Relaxed surfaces of Cu15AgGa4 (P4/mmm)

Miller indices refer to the conventional cell with roughly a = 3.8 Å, c = 18.2 Å. A slab's termination, or an adsorbate's site, needn't be the most stable one. Unless it was free, the lattice is the bulk crystal's, which may come from another functional.

A (115) slab (4 Ag, 60 Cu and 16 Ga atoms), relaxed in r2SCAN:
80
Lattice="5.2055 0 0 2.6027 22.3376 0 0 0 20.8581" pbc="T T F"
Ga 5.202 1.37 7.094
Ga 2.6 5.78 7.099
Ga 5.204 10.188 7.11
Ag 2.601 14.737 7.083
Ga 5.204 19.295 7.077
Cu 2.602 1.382 7.309
Cu 1.311 3.575 7.302
Cu 3.893 3.577 7.304
Cu 5.205 5.794 7.316
Cu 1.296 7.993 7.324
Cu 3.909 7.992 7.325
Cu 2.602 10.199 7.284
Cu 3.893 12.375 7.285
Cu 6.516 12.374 7.285
Cu 5.204 14.82 7.32
Cu 3.938 17.088 7.322
Cu 6.472 17.089 7.321
Cu 2.602 19.297 7.294
Cu 3.891 21.498 7.297
Cu 6.518 21.495 7.298
Cu 2.603 13.251 9.308
Ga 2.604 17.755 9.349
Cu 1.295 2.057 9.385
Cu 3.907 2.058 9.387
Cu 2.6 4.278 9.401
Ga 5.204 4.272 9.36
Cu 1.305 6.48 9.387
Cu 3.896 6.478 9.384
Ga 2.603 8.728 9.399
Cu 5.205 8.69 9.418
Cu 1.28 10.888 9.372
Cu 3.925 10.889 9.371
Ag 5.206 13.208 9.393
Cu 3.891 15.54 9.352
Cu 6.518 15.541 9.352
Cu 5.205 17.781 9.416
Cu 3.908 19.969 9.375
Cu 6.502 19.968 9.375
Cu 2.601 22.188 9.397
Ga 5.205 22.185 9.351
Cu 2.603 7.182 11.442
Cu 2.604 16.273 11.44
Cu 1.299 0.567 11.471
Cu 3.91 0.568 11.473
Ga 2.603 2.778 11.507
Cu 5.207 2.775 11.462
Cu 1.307 4.995 11.483
Cu 3.9 4.993 11.483
Ga 5.205 7.208 11.509
Cu 1.29 9.422 11.506
Cu 3.917 9.423 11.506
Ag 2.603 11.755 11.465
Cu 3.883 14.073 11.487
Cu 6.528 14.074 11.486
Ga 5.205 16.235 11.459
Cu 3.912 18.485 11.474
Cu 6.504 18.483 11.471
Ga 2.604 20.691 11.498
Cu 5.208 20.684 11.457
Cu 5.206 11.711 11.55
Cu 2.603 1.244 13.549
Cu 1.337 7.874 13.537
Cu 3.87 7.875 13.537
Cu 2.604 10.143 13.538
Cu 3.899 16.971 13.533
Cu 6.512 16.97 13.534
Cu 2.603 19.169 13.542
Cu 1.29 3.467 13.56
Cu 3.917 3.465 13.561
Cu 5.206 5.666 13.564
Cu 3.916 12.588 13.573
Cu 6.498 12.589 13.573
Cu 5.206 14.763 13.574
Cu 3.915 21.386 13.554
Cu 6.498 21.387 13.556
Ga 2.604 14.775 13.748
Ga 5.209 1.255 13.764
Ga 2.604 5.667 13.781
Ag 5.207 10.225 13.775
Ga 5.208 19.182 13.76

A (115) slab with H added as an adsorbate (4 Ag, 60 Cu, 16 Ga and 1 H atoms), relaxed in r2SCAN with the first 40 atoms held:
81
Lattice="5.2055 0 0 2.6027 22.3376 0 0 0 20.8581" pbc="T T F"
Ga 5.202 1.37 5.844
Ga 2.6 5.78 5.849
Ag 2.601 14.737 5.833
Ga 5.204 19.295 5.827
Ga 5.204 10.188 5.86
Cu 2.602 10.199 6.034
Cu 3.893 12.375 6.035
Cu 6.516 12.374 6.035
Cu 2.602 19.297 6.044
Cu 3.891 21.498 6.047
Cu 6.518 21.495 6.048
Cu 2.602 1.382 6.059
Cu 1.311 3.575 6.052
Cu 3.893 3.577 6.054
Cu 5.205 5.794 6.066
Cu 1.296 7.993 6.074
Cu 3.909 7.992 6.075
Cu 5.204 14.82 6.07
Cu 3.938 17.088 6.072
Cu 6.472 17.089 6.071
Cu 1.295 2.057 8.135
Cu 3.907 2.058 8.137
Ga 5.204 4.272 8.11
Cu 1.305 6.48 8.137
Cu 3.896 6.478 8.134
Ga 2.603 8.728 8.149
Cu 1.28 10.888 8.122
Cu 3.925 10.889 8.121
Ag 5.206 13.208 8.143
Cu 2.603 13.251 8.058
Cu 3.891 15.54 8.102
Cu 6.518 15.541 8.102
Ga 2.604 17.755 8.099
Cu 3.908 19.969 8.125
Cu 6.502 19.968 8.125
Cu 2.601 22.188 8.147
Ga 5.205 22.185 8.101
Cu 2.6 4.278 8.151
Cu 5.205 8.69 8.168
Cu 5.205 17.781 8.166
Cu 1.297 0.57 10.228
Cu 3.912 0.57 10.229
Cu 5.206 2.77 10.211
Cu 1.299 4.996 10.227
Cu 3.907 4.997 10.225
Cu 2.603 7.186 10.199
Cu 1.291 9.426 10.247
Cu 3.917 9.425 10.248
Ag 2.604 11.739 10.236
Cu 3.884 14.075 10.232
Cu 6.532 14.076 10.233
Ga 5.206 16.236 10.215
Cu 2.605 16.27 10.196
Cu 3.913 18.486 10.229
Cu 6.501 18.486 10.228
Cu 5.207 20.691 10.212
Ga 2.604 2.784 10.263
Ga 5.206 7.242 10.345
Cu 5.207 11.728 10.301
Ga 2.605 20.695 10.255
Cu 2.603 1.238 12.31
Cu 1.28 3.452 12.314
Cu 3.925 3.451 12.314
Cu 5.204 5.665 12.329
Cu 2.601 10.161 12.338
Cu 3.909 12.603 12.327
Cu 6.5 12.604 12.325
Cu 5.205 14.768 12.325
Cu 3.899 16.976 12.288
Cu 6.515 16.974 12.289
Cu 2.603 19.168 12.305
Cu 3.916 21.382 12.313
Cu 6.497 21.381 12.312
Cu 1.347 7.884 12.37
Cu 3.855 7.885 12.37
Ga 5.206 1.241 12.525
Ga 2.601 5.618 12.489
Ag 5.204 10.263 12.505
Ga 2.606 14.782 12.493
Ga 5.207 19.18 12.522
H 2.6 8.716 13.256

A (115) slab with H added as an adsorbate (4 Ag, 60 Cu, 16 Ga and 1 H atoms), relaxed in r2SCAN with the first 40 atoms held:
81
Lattice="5.2055 0 0 2.6027 22.3376 0 0 0 20.8581" pbc="T T F"
Ga 5.202 1.37 5.844
Ga 2.6 5.78 5.849
Ag 2.601 14.737 5.833
Ga 5.204 19.295 5.827
Ga 5.204 10.188 5.86
Cu 2.602 10.199 6.034
Cu 3.893 12.375 6.035
Cu 6.516 12.374 6.035
Cu 2.602 19.297 6.044
Cu 3.891 21.498 6.047
Cu 6.518 21.495 6.048
Cu 2.602 1.382 6.059
Cu 1.311 3.575 6.052
Cu 3.893 3.577 6.054
Cu 5.205 5.794 6.066
Cu 1.296 7.993 6.074
Cu 3.909 7.992 6.075
Cu 5.204 14.82 6.07
Cu 3.938 17.088 6.072
Cu 6.472 17.089 6.071
Cu 1.295 2.057 8.135
Cu 3.907 2.058 8.137
Ga 5.204 4.272 8.11
Cu 1.305 6.48 8.137
Cu 3.896 6.478 8.134
Ga 2.603 8.728 8.149
Cu 1.28 10.888 8.122
Cu 3.925 10.889 8.121
Ag 5.206 13.208 8.143
Cu 2.603 13.251 8.058
Cu 3.891 15.54 8.102
Cu 6.518 15.541 8.102
Ga 2.604 17.755 8.099
Cu 3.908 19.969 8.125
Cu 6.502 19.968 8.125
Cu 2.601 22.188 8.147
Ga 5.205 22.185 8.101
Cu 2.6 4.278 8.151
Cu 5.205 8.69 8.168
Cu 5.205 17.781 8.166
Cu 1.297 0.569 10.226
Cu 3.912 0.57 10.228
Cu 5.207 2.775 10.215
Cu 1.306 4.994 10.237
Cu 3.9 4.994 10.238
Cu 2.603 7.182 10.188
Ag 2.604 11.758 10.183
Ga 5.207 16.224 10.213
Cu 2.604 16.274 10.187
Cu 3.915 18.487 10.229
Cu 6.501 18.486 10.227
Cu 5.208 20.689 10.211
Ga 2.603 2.779 10.263
Ga 5.206 7.212 10.262
Cu 1.298 9.434 10.272
Cu 3.909 9.434 10.271
Cu 5.206 11.734 10.335
Cu 3.882 14.056 10.256
Cu 6.533 14.057 10.257
Ga 2.604 20.693 10.257
Cu 2.604 1.241 12.311
Cu 1.289 3.467 12.317
Cu 3.919 3.466 12.318
Cu 5.205 5.672 12.317
Cu 1.345 7.876 12.285
Cu 3.86 7.876 12.284
Cu 2.604 10.184 12.347
Cu 5.207 14.732 12.32
Cu 3.905 16.97 12.283
Cu 6.507 16.969 12.284
Cu 2.603 19.163 12.305
Cu 3.916 21.384 12.312
Cu 6.498 21.384 12.312
Cu 3.889 12.567 12.394
Cu 6.522 12.567 12.394
Ga 5.207 1.254 12.523
Ga 2.603 5.664 12.533
Ag 5.206 10.187 12.527
Ga 2.605 14.795 12.467
Ga 5.208 19.182 12.522
H 2.605 11.697 13.183

A (115) slab with H added as an adsorbate (4 Ag, 60 Cu, 16 Ga and 1 H atoms), relaxed in r2SCAN with the first 40 atoms held:
81
Lattice="5.2055 0 0 2.6027 22.3376 0 0 0 20.8581" pbc="T T F"
Ga 5.202 1.37 5.844
Ga 2.6 5.78 5.849
Ag 2.601 14.737 5.833
Ga 5.204 19.295 5.827
Ga 5.204 10.188 5.86
Cu 2.602 10.199 6.034
Cu 3.893 12.375 6.035
Cu 6.516 12.374 6.035
Cu 2.602 19.297 6.044
Cu 3.891 21.498 6.047
Cu 6.518 21.495 6.048
Cu 2.602 1.382 6.059
Cu 1.311 3.575 6.052
Cu 3.893 3.577 6.054
Cu 5.205 5.794 6.066
Cu 1.296 7.993 6.074
Cu 3.909 7.992 6.075
Cu 5.204 14.82 6.07
Cu 3.938 17.088 6.072
Cu 6.472 17.089 6.071
Cu 1.295 2.057 8.135
Cu 3.907 2.058 8.137
Ga 5.204 4.272 8.11
Cu 1.305 6.48 8.137
Cu 3.896 6.478 8.134
Ga 2.603 8.728 8.149
Cu 1.28 10.888 8.122
Cu 3.925 10.889 8.121
Ag 5.206 13.208 8.143
Cu 2.603 13.251 8.058
Cu 3.891 15.54 8.102
Cu 6.518 15.541 8.102
Ga 2.604 17.755 8.099
Cu 3.908 19.969 8.125
Cu 6.502 19.968 8.125
Cu 2.601 22.188 8.147
Ga 5.205 22.185 8.101
Cu 2.6 4.278 8.151
Cu 5.205 8.69 8.168
Cu 5.205 17.781 8.166
Cu 1.301 0.567 10.226
Cu 3.91 0.568 10.227
Cu 5.208 2.764 10.204
Ga 5.206 7.209 10.222
Ag 2.604 11.751 10.214
Cu 3.885 14.073 10.236
Cu 6.531 14.074 10.235
Ga 5.206 16.231 10.217
Cu 2.605 16.27 10.196
Cu 3.913 18.484 10.23
Cu 6.503 18.483 10.229
Cu 5.208 20.683 10.21
Ga 2.604 2.785 10.261
Cu 1.29 5.001 10.251
Cu 3.919 5.001 10.252
Cu 2.605 7.192 10.252
Cu 1.284 9.415 10.268
Cu 3.925 9.415 10.269
Cu 5.206 11.716 10.298
Ga 2.605 20.695 10.253
Cu 2.604 1.243 12.308
Cu 1.277 3.449 12.316
Cu 3.932 3.448 12.317
Cu 1.33 7.861 12.343
Cu 3.88 7.862 12.344
Cu 2.606 10.128 12.285
Cu 3.914 12.595 12.323
Cu 6.499 12.597 12.322
Cu 5.207 14.765 12.328
Cu 3.899 16.972 12.292
Cu 6.515 16.971 12.292
Cu 2.604 19.165 12.301
Cu 3.919 21.382 12.312
Cu 6.495 21.382 12.31
Cu 5.207 5.667 12.392
Ga 5.208 1.238 12.519
Ga 2.605 5.604 12.471
Ag 5.208 10.261 12.523
Ga 2.605 14.775 12.494
Ga 5.208 19.18 12.526
H 5.208 7.213 13.225

A (115) slab with CO added as an adsorbate (4 Ag, 1 C, 60 Cu, 16 Ga and 1 O atoms), relaxed in r2SCAN with the first 40 atoms held:
82
Lattice="5.2055 0 0 2.6027 22.3376 0 0 0 20.8581" pbc="T T F"
Ga 5.202 1.37 5.844
Ga 2.6 5.78 5.849
Ag 2.601 14.737 5.833
Ga 5.204 19.295 5.827
Ga 5.204 10.188 5.86
Cu 2.602 10.199 6.034
Cu 3.893 12.375 6.035
Cu 6.516 12.374 6.035
Cu 2.602 19.297 6.044
Cu 3.891 21.498 6.047
Cu 6.518 21.495 6.048
Cu 2.602 1.382 6.059
Cu 1.311 3.575 6.052
Cu 3.893 3.577 6.054
Cu 5.205 5.794 6.066
Cu 1.296 7.993 6.074
Cu 3.909 7.992 6.075
Cu 5.204 14.82 6.07
Cu 3.938 17.088 6.072
Cu 6.472 17.089 6.071
Cu 1.295 2.057 8.135
Cu 3.907 2.058 8.137
Ga 5.204 4.272 8.11
Cu 1.305 6.48 8.137
Cu 3.896 6.478 8.134
Ga 2.603 8.728 8.149
Cu 1.28 10.888 8.122
Cu 3.925 10.889 8.121
Ag 5.206 13.208 8.143
Cu 2.603 13.251 8.058
Cu 3.891 15.54 8.102
Cu 6.518 15.541 8.102
Ga 2.604 17.755 8.099
Cu 3.908 19.969 8.125
Cu 6.502 19.968 8.125
Cu 2.601 22.188 8.147
Ga 5.205 22.185 8.101
Cu 2.6 4.278 8.151
Cu 5.205 8.69 8.168
Cu 5.205 17.781 8.166
Cu 1.299 0.573 10.227
Cu 3.91 0.574 10.226
Cu 5.207 2.773 10.213
Cu 1.303 4.993 10.237
Cu 3.902 4.993 10.237
Cu 2.603 7.175 10.183
Ag 2.605 11.757 10.196
Ga 5.209 16.223 10.217
Cu 2.605 16.277 10.183
Cu 3.915 18.493 10.23
Cu 6.502 18.491 10.228
Cu 5.208 20.693 10.212
Ga 2.603 2.783 10.263
Ga 5.206 7.217 10.268
Cu 1.303 9.433 10.267
Cu 3.905 9.433 10.267
Cu 5.207 11.739 10.343
Cu 3.881 14.056 10.256
Cu 6.537 14.056 10.257
Ga 2.604 20.7 10.259
Cu 2.605 1.247 12.31
Cu 1.287 3.468 12.316
Cu 3.922 3.467 12.318
Cu 5.205 5.672 12.32
Cu 1.345 7.868 12.29
Cu 3.86 7.868 12.289
Cu 5.207 14.766 12.329
Cu 3.903 16.993 12.281
Cu 6.512 16.992 12.284
Cu 2.604 19.18 12.307
Cu 3.917 21.393 12.317
Cu 6.499 21.394 12.316
Cu 2.605 10.151 12.364
Cu 3.903 12.592 12.416
Cu 6.507 12.593 12.414
Ga 5.208 1.259 12.526
Ga 2.603 5.658 12.528
Ag 5.206 10.181 12.511
Ga 2.605 14.825 12.459
Ga 5.208 19.196 12.523
C 2.601 11.649 13.717
O 2.597 11.647 14.886

A (115) slab with CO added as an adsorbate (4 Ag, 1 C, 60 Cu, 16 Ga and 1 O atoms), relaxed in r2SCAN with the first 40 atoms held:
82
Lattice="5.2055 0 0 2.6027 22.3376 0 0 0 20.8581" pbc="T T F"
Ga 5.202 1.37 5.844
Ga 2.6 5.78 5.849
Ag 2.601 14.737 5.833
Ga 5.204 19.295 5.827
Ga 5.204 10.188 5.86
Cu 2.602 10.199 6.034
Cu 3.893 12.375 6.035
Cu 6.516 12.374 6.035
Cu 2.602 19.297 6.044
Cu 3.891 21.498 6.047
Cu 6.518 21.495 6.048
Cu 2.602 1.382 6.059
Cu 1.311 3.575 6.052
Cu 3.893 3.577 6.054
Cu 5.205 5.794 6.066
Cu 1.296 7.993 6.074
Cu 3.909 7.992 6.075
Cu 5.204 14.82 6.07
Cu 3.938 17.088 6.072
Cu 6.472 17.089 6.071
Cu 1.295 2.057 8.135
Cu 3.907 2.058 8.137
Ga 5.204 4.272 8.11
Cu 1.305 6.48 8.137
Cu 3.896 6.478 8.134
Ga 2.603 8.728 8.149
Cu 1.28 10.888 8.122
Cu 3.925 10.889 8.121
Ag 5.206 13.208 8.143
Cu 2.603 13.251 8.058
Cu 3.891 15.54 8.102
Cu 6.518 15.541 8.102
Ga 2.604 17.755 8.099
Cu 3.908 19.969 8.125
Cu 6.502 19.968 8.125
Cu 2.601 22.188 8.147
Ga 5.205 22.185 8.101
Cu 2.6 4.278 8.151
Cu 5.205 8.69 8.168
Cu 5.205 17.781 8.166
Cu 1.295 0.564 10.226
Cu 3.913 0.563 10.226
Cu 5.206 2.766 10.209
Cu 1.301 4.989 10.223
Cu 3.908 4.992 10.222
Cu 2.604 7.194 10.228
Ag 2.605 11.736 10.232
Cu 3.881 14.076 10.234
Cu 6.535 14.077 10.234
Ga 5.207 16.233 10.215
Cu 2.605 16.275 10.195
Cu 3.915 18.486 10.23
Cu 6.5 18.485 10.228
Cu 5.207 20.688 10.212
Ga 2.605 2.773 10.26
Ga 5.209 7.23 10.317
Cu 1.295 9.415 10.25
Cu 3.911 9.414 10.254
Cu 5.208 11.729 10.292
Ga 2.604 20.689 10.251
Cu 2.603 1.226 12.308
Cu 1.28 3.436 12.311
Cu 3.924 3.437 12.313
Cu 5.205 5.643 12.323
Cu 3.908 12.608 12.326
Cu 6.5 12.609 12.323
Cu 5.205 14.768 12.324
Cu 3.898 16.974 12.288
Cu 6.514 16.974 12.291
Cu 2.602 19.163 12.306
Cu 3.915 21.375 12.313
Cu 6.496 21.374 12.311
Cu 1.344 7.869 12.387
Cu 3.868 7.867 12.388
Cu 2.6 10.194 12.356
Ga 5.205 1.236 12.526
Ga 2.603 5.593 12.473
Ag 5.202 10.272 12.49
Ga 2.604 14.786 12.492
Ga 5.206 19.178 12.525
C 2.585 8.787 13.761
O 2.605 8.789 14.928

A (115) slab with CO added as an adsorbate (4 Ag, 1 C, 60 Cu, 16 Ga and 1 O atoms), relaxed in r2SCAN with the first 40 atoms held:
82
Lattice="5.2055 0 0 2.6027 22.3376 0 0 0 20.8581" pbc="T T F"
Ga 5.202 1.37 5.844
Ga 2.6 5.78 5.849
Ag 2.601 14.737 5.833
Ga 5.204 19.295 5.827
Ga 5.204 10.188 5.86
Cu 2.602 10.199 6.034
Cu 3.893 12.375 6.035
Cu 6.516 12.374 6.035
Cu 2.602 19.297 6.044
Cu 3.891 21.498 6.047
Cu 6.518 21.495 6.048
Cu 2.602 1.382 6.059
Cu 1.311 3.575 6.052
Cu 3.893 3.577 6.054
Cu 5.205 5.794 6.066
Cu 1.296 7.993 6.074
Cu 3.909 7.992 6.075
Cu 5.204 14.82 6.07
Cu 3.938 17.088 6.072
Cu 6.472 17.089 6.071
Cu 1.295 2.057 8.135
Cu 3.907 2.058 8.137
Ga 5.204 4.272 8.11
Cu 1.305 6.48 8.137
Cu 3.896 6.478 8.134
Ga 2.603 8.728 8.149
Cu 1.28 10.888 8.122
Cu 3.925 10.889 8.121
Ag 5.206 13.208 8.143
Cu 2.603 13.251 8.058
Cu 3.891 15.54 8.102
Cu 6.518 15.541 8.102
Ga 2.604 17.755 8.099
Cu 3.908 19.969 8.125
Cu 6.502 19.968 8.125
Cu 2.601 22.188 8.147
Ga 5.205 22.185 8.101
Cu 2.6 4.278 8.151
Cu 5.205 8.69 8.168
Cu 5.205 17.781 8.166
Cu 1.296 0.572 10.228
Cu 3.914 0.573 10.23
Cu 5.207 2.776 10.213
Cu 1.308 4.987 10.237
Cu 3.898 4.989 10.238
Cu 2.602 7.179 10.195
Ga 5.206 7.197 10.245
Ag 2.604 11.735 10.249
Cu 3.883 14.077 10.226
Cu 6.533 14.078 10.227
Ga 5.207 16.238 10.216
Cu 2.605 16.273 10.198
Cu 3.914 18.49 10.228
Cu 6.502 18.49 10.228
Cu 5.208 20.691 10.218
Ga 2.604 2.777 10.264
Cu 1.306 9.417 10.279
Cu 3.899 9.416 10.282
Cu 5.206 11.712 10.3
Ga 2.605 20.7 10.255
Cu 2.604 1.226 12.314
Cu 1.288 3.435 12.322
Cu 3.92 3.434 12.322
Cu 5.205 5.619 12.324
Cu 1.32 7.807 12.275
Cu 3.885 7.807 12.275
Cu 3.933 12.638 12.311
Cu 6.475 12.64 12.31
Cu 5.205 14.795 12.331
Cu 3.895 16.987 12.29
Cu 6.517 16.986 12.291
Cu 2.603 19.174 12.306
Cu 3.917 21.38 12.318
Cu 6.497 21.379 12.317
Cu 2.602 10.094 12.381
Ga 5.208 1.239 12.539
Ga 2.602 5.617 12.543
Ag 5.204 10.228 12.495
Ga 2.604 14.792 12.497
Ga 5.206 19.18 12.531
C 2.59 10.272 14.207
O 2.586 10.361 15.344
